Relaxed surfaces of PdSe (P42/m)

Miller indices refer to the conventional cell with roughly a = 6.8 Å, c = 7.0 Å. A slab's termination, or an adsorbate's site, needn't be the most stable one. Unless it was free, the lattice is the bulk crystal's, which may come from another functional.

A (121) slab with S added as an adsorbate (32 Pd, 1 S and 32 Se atoms), relaxed in RPBE with the first 32 atoms held:
65
Lattice="9.8851 0 0 0.2115 12.0616 0 0 0 25.1535" pbc="T T F"
Se 5.353 8.683 6.013
Se 9.555 2.865 6.222
Se 2.755 10.963 6.579
Pd 1.242 1.028 6.744
Pd 3.708 7.151 6.917
Se 7.354 5.63 6.95
Pd 7.404 2.066 7.086
Pd 7.543 8.138 7.051
Se 7.711 10.631 7.232
Pd 5.207 10.856 7.189
Pd 9.79 5.134 7.275
Se 2.375 5.05 7.466
Pd 1.518 9.151 7.688
Se 5.29 1.147 8.029
Pd 3.651 2.993 7.965
Se 9.627 7.457 8.211
Se 0.338 0.651 8.942
Se 4.802 7.041 9.039
Pd 6.368 5.13 9.187
Se 7.65 2.995 9.315
Pd 8.715 10.987 9.488
Pd 2.68 6.087 9.783
Pd 0.197 2.963 9.851
Pd 4.995 9.336 9.927
Se 2.508 9.686 9.859
Pd 2.483 0.075 9.992
Se 2.658 2.53 10.145
Pd 6.298 1.141 10.337
Pd 8.83 7.126 10.585
Se 7.403 9.197 10.563
Se 0.577 5.241 10.821
Se 4.814 11.532 11.107
Se 5.487 4.69 11.557
Se 9.698 10.971 11.843
Se 2.895 7.018 12.099
Pd 1.445 9.083 12.054
Pd 3.779 3.027 12.315
Se 7.395 1.597 12.57
Pd 7.585 4.059 12.71
Se 7.822 6.503 12.735
Pd 5.319 6.916 12.708
Pd 9.852 1.171 12.878
Pd 7.597 10.098 12.886
Pd 1.576 5.217 13.174
Se 2.424 1.165 13.323
Pd 3.954 11.119 13.489
Se 5.496 9.183 13.748
Se 9.734 3.503 13.799
Se 0.662 8.808 14.43
Pd 6.256 0.996 14.64
Se 4.798 3.012 14.62
Pd 8.783 7.103 14.908
Se 7.837 11.046 15.211
Pd 0.453 11.131 15.343
Se 2.536 5.614 15.443
Pd 2.702 2.09 15.558
Pd 5.025 5.381 15.574
Pd 2.705 8.112 15.614
Se 2.899 10.624 15.691
Pd 6.618 8.744 15.899
Pd 9.124 3.327 16.142
Se 7.517 5.356 16.204
Se 0.568 1.312 16.448
Se 4.74 7.479 16.818
S 8.166 7.371 17.169

A (121) slab with S added as an adsorbate (32 Pd, 1 S and 32 Se atoms), relaxed in RPBE with the first 32 atoms held:
65
Lattice="9.8851 0 0 0.2115 12.0616 0 0 0 25.1535" pbc="T T F"
Se 5.353 8.683 6.013
Se 9.555 2.865 6.222
Se 2.755 10.963 6.579
Pd 1.242 1.028 6.744
Pd 3.708 7.151 6.917
Se 7.354 5.63 6.95
Pd 7.404 2.066 7.086
Pd 7.543 8.138 7.051
Se 7.711 10.631 7.232
Pd 5.207 10.856 7.189
Pd 9.79 5.134 7.275
Se 2.375 5.05 7.466
Pd 1.518 9.151 7.688
Se 5.29 1.147 8.029
Pd 3.651 2.993 7.965
Se 9.627 7.457 8.211
Se 0.338 0.651 8.942
Se 4.802 7.041 9.039
Pd 6.368 5.13 9.187
Se 7.65 2.995 9.315
Pd 8.715 10.987 9.488
Pd 2.68 6.087 9.783
Pd 0.197 2.963 9.851
Pd 4.995 9.336 9.927
Se 2.508 9.686 9.859
Pd 2.483 0.075 9.992
Se 2.658 2.53 10.145
Pd 6.298 1.141 10.337
Pd 8.83 7.126 10.585
Se 7.403 9.197 10.563
Se 0.577 5.241 10.821
Se 4.814 11.532 11.107
Se 5.551 4.681 11.569
Se 9.694 11.008 11.831
Se 2.9 7.051 12.087
Pd 1.48 9.142 12.082
Pd 3.881 2.985 12.281
Se 7.346 1.592 12.578
Pd 7.63 4.045 12.743
Pd 5.31 6.887 12.747
Pd 9.809 1.214 12.824
Se 7.792 6.513 12.816
Pd 7.592 10.123 12.823
Pd 1.557 5.283 13.151
Se 2.39 1.154 13.257
Pd 3.85 11.07 13.486
Se 5.474 9.184 13.676
Se 9.852 3.519 13.931
Se 0.636 8.814 14.442
Se 4.833 3.097 14.651
Pd 2.37 3.012 14.867
Pd 6.649 1.274 14.986
Pd 8.732 7.111 14.981
Se 7.812 11.033 15.108
Pd 5.022 5.436 15.531
Se 2.499 5.564 15.471
Pd 0.333 11.057 15.536
Pd 2.66 8.121 15.662
Se 2.834 10.616 15.743
Pd 6.425 9.115 15.903
Pd 8.628 3.17 16.047
Se 7.446 5.363 16.112
Se 4.808 7.561 16.773
Se 9.602 1.003 17.013
S 7.397 1.554 17.222

A (121) slab (32 Pd and 32 Se atoms), relaxed in RPBE with the first 32 atoms held:
64
Lattice="9.8851 0 0 0.2115 12.0616 0 0 0 25.1535" pbc="T T F"
Se 5.353 8.683 6.013
Se 9.555 2.865 6.222
Se 2.755 10.963 6.579
Pd 1.242 1.028 6.744
Pd 3.708 7.151 6.917
Se 7.354 5.63 6.95
Pd 7.404 2.066 7.086
Pd 7.543 8.138 7.051
Se 7.711 10.631 7.232
Pd 5.207 10.856 7.189
Pd 9.79 5.134 7.275
Se 2.375 5.05 7.466
Pd 1.518 9.151 7.688
Se 5.29 1.147 8.029
Pd 3.651 2.993 7.965
Se 9.627 7.457 8.211
Se 0.338 0.651 8.942
Se 4.802 7.041 9.039
Pd 6.368 5.13 9.187
Se 7.65 2.995 9.315
Pd 8.715 10.987 9.488
Pd 2.68 6.087 9.783
Pd 0.197 2.963 9.851
Pd 4.995 9.336 9.927
Se 2.508 9.686 9.859
Pd 2.483 0.075 9.992
Se 2.658 2.53 10.145
Pd 6.298 1.141 10.337
Pd 8.83 7.126 10.585
Se 7.403 9.197 10.563
Se 0.577 5.241 10.821
Se 4.814 11.532 11.107
Se 5.493 4.665 11.546
Se 9.731 10.956 11.833
Se 2.905 7 12.09
Pd 1.477 9.071 12.069
Pd 3.797 2.995 12.316
Se 7.435 1.606 12.51
Pd 7.612 4.061 12.663
Pd 5.313 6.861 12.726
Pd 9.896 1.172 12.805
Se 7.8 6.512 12.796
Pd 7.63 10.106 12.87
Pd 1.594 5.209 13.165
Se 2.444 1.14 13.337
Pd 3.941 11.068 13.468
Se 5.505 9.156 13.617
Se 9.758 3.486 13.713
Se 0.682 8.74 14.443
Se 4.806 2.988 14.623
Pd 6.434 1.134 14.685
Pd 8.789 7.049 14.966
Se 7.931 11.144 15.183
Se 2.596 5.564 15.422
Pd 0.518 11.063 15.379
Pd 5.101 5.34 15.467
Pd 2.694 2.065 15.568
Pd 2.765 8.058 15.603
Pd 6.598 9.046 15.743
Se 2.953 10.568 15.704
Pd 8.864 3.115 15.915
Se 7.554 5.237 16.076
Se 0.542 1.269 16.433
Se 4.954 7.512 16.643
